Relaxed surfaces of La2Ni2Au (Cmmm)

Miller indices refer to the conventional cell with roughly a = 4.0 Å, b = 14.1 Å, c = 3.9 Å. A slab's termination, or an adsorbate's site, needn't be the most stable one. Unless it was free, the lattice is the bulk crystal's, which may come from another functional.

A (010) slab (4 Au, 8 La and 8 Ni atoms), relaxed in r2SCAN:
20
Lattice="5.5445 0 0 0.1332 5.5429 0 0 0 29.594" pbc="T T F"
Au 2.772 0 8.079
La 0 0 9.594
La 2.839 2.771 9.594
Ni 0.067 2.771 10.645
Ni 2.772 0 10.797
Ni 4.216 1.409 12.044
Ni 1.462 4.134 12.044
La 1.424 1.381 12.985
La 4.254 4.162 12.985
Au 4.2 1.394 14.797
Au 1.478 4.149 14.797
La 1.424 1.381 16.609
La 4.254 4.162 16.609
Ni 4.216 1.409 17.55
Ni 1.462 4.134 17.55
Ni 2.772 0 18.797
Ni 0.067 2.771 18.949
La 0 0 20
La 2.839 2.771 20
Au 2.772 0 21.515

A (010) slab with F added as an adsorbate (8 Au, 1 F, 16 La and 16 Ni atoms), relaxed in r2SCAN with the first 22 atoms held:
41
Lattice="-5.4113 5.5429 0 -5.6777 -5.5429 0 0 0 29.594" pbc="T T F"
Au -8.317 0 6.829
Au -2.772 0 6.829
La -2.839 -2.771 8.344
La -5.545 0 8.344
La 0 0 8.344
La -2.706 2.771 8.344
Ni -5.611 -2.771 9.395
Ni -5.478 2.771 9.395
Ni -8.317 0 9.547
Ni -2.772 0 9.547
Ni -7.007 -4.134 10.794
Ni -4.216 -1.409 10.794
Ni -6.873 1.409 10.794
Ni -4.082 4.134 10.794
La -6.968 -1.381 11.735
La -1.424 -1.381 11.735
La -9.665 1.381 11.735
La -4.121 1.381 11.735
Au -7.022 -4.149 13.547
Au -4.2 -1.394 13.547
Au -6.889 1.394 13.547
Au -4.067 4.149 13.547
La -6.989 -1.36 15.343
La -4.259 -4.156 15.384
La -4.122 1.383 15.351
La -6.819 4.145 15.394
Ni -4.178 -1.365 16.264
Ni -6.883 1.425 16.328
Ni -1.374 1.373 16.264
Ni -4.098 4.144 16.328
Ni -5.746 -2.633 17.495
Ni -8.36 0.045 17.591
Ni -2.741 -0.032 17.583
Ni -5.454 2.747 17.705
La -5.559 0.041 18.724
La -2.746 2.787 18.724
La -5.633 -5.415 18.868
La -2.968 -2.813 18.868
F -4.736 -3.668 20.188
Au -2.794 0.023 20.253
Au -8.098 -0.224 20.353

A (010) slab with F added as an adsorbate (8 Au, 1 F, 16 La and 16 Ni atoms), relaxed in r2SCAN with the first 22 atoms held:
41
Lattice="-5.4113 5.5429 0 -5.6777 -5.5429 0 0 0 29.594" pbc="T T F"
Au -8.317 0 6.829
Au -2.772 0 6.829
La -2.839 -2.771 8.344
La -5.545 0 8.344
La 0 0 8.344
La -2.706 2.771 8.344
Ni -5.611 -2.771 9.395
Ni -5.478 2.771 9.395
Ni -8.317 0 9.547
Ni -2.772 0 9.547
Ni -7.007 -4.134 10.794
Ni -4.216 -1.409 10.794
Ni -6.873 1.409 10.794
Ni -4.082 4.134 10.794
La -6.968 -1.381 11.735
La -1.424 -1.381 11.735
La -9.665 1.381 11.735
La -4.121 1.381 11.735
Au -7.022 -4.149 13.547
Au -4.2 -1.394 13.547
Au -6.889 1.394 13.547
Au -4.067 4.149 13.547
La -4.271 -4.163 15.394
La -6.977 -1.374 15.355
La -4.112 1.374 15.355
La -6.818 4.163 15.394
Ni -7.039 -4.1 16.296
Ni -4.177 -1.407 16.287
Ni -6.912 1.407 16.287
Ni -4.05 4.1 16.296
Ni -8.352 0.009 17.573
Ni -2.737 -0.009 17.573
Ni -5.621 -2.731 17.673
Ni -5.468 2.731 17.673
La -5.545 0 18.713
La -2.839 -2.771 18.764
La -2.706 2.771 18.758
La 0 0 18.922
Au -8.152 -0.011 20.288
Au -2.937 0.011 20.288
F 0 0 21.062
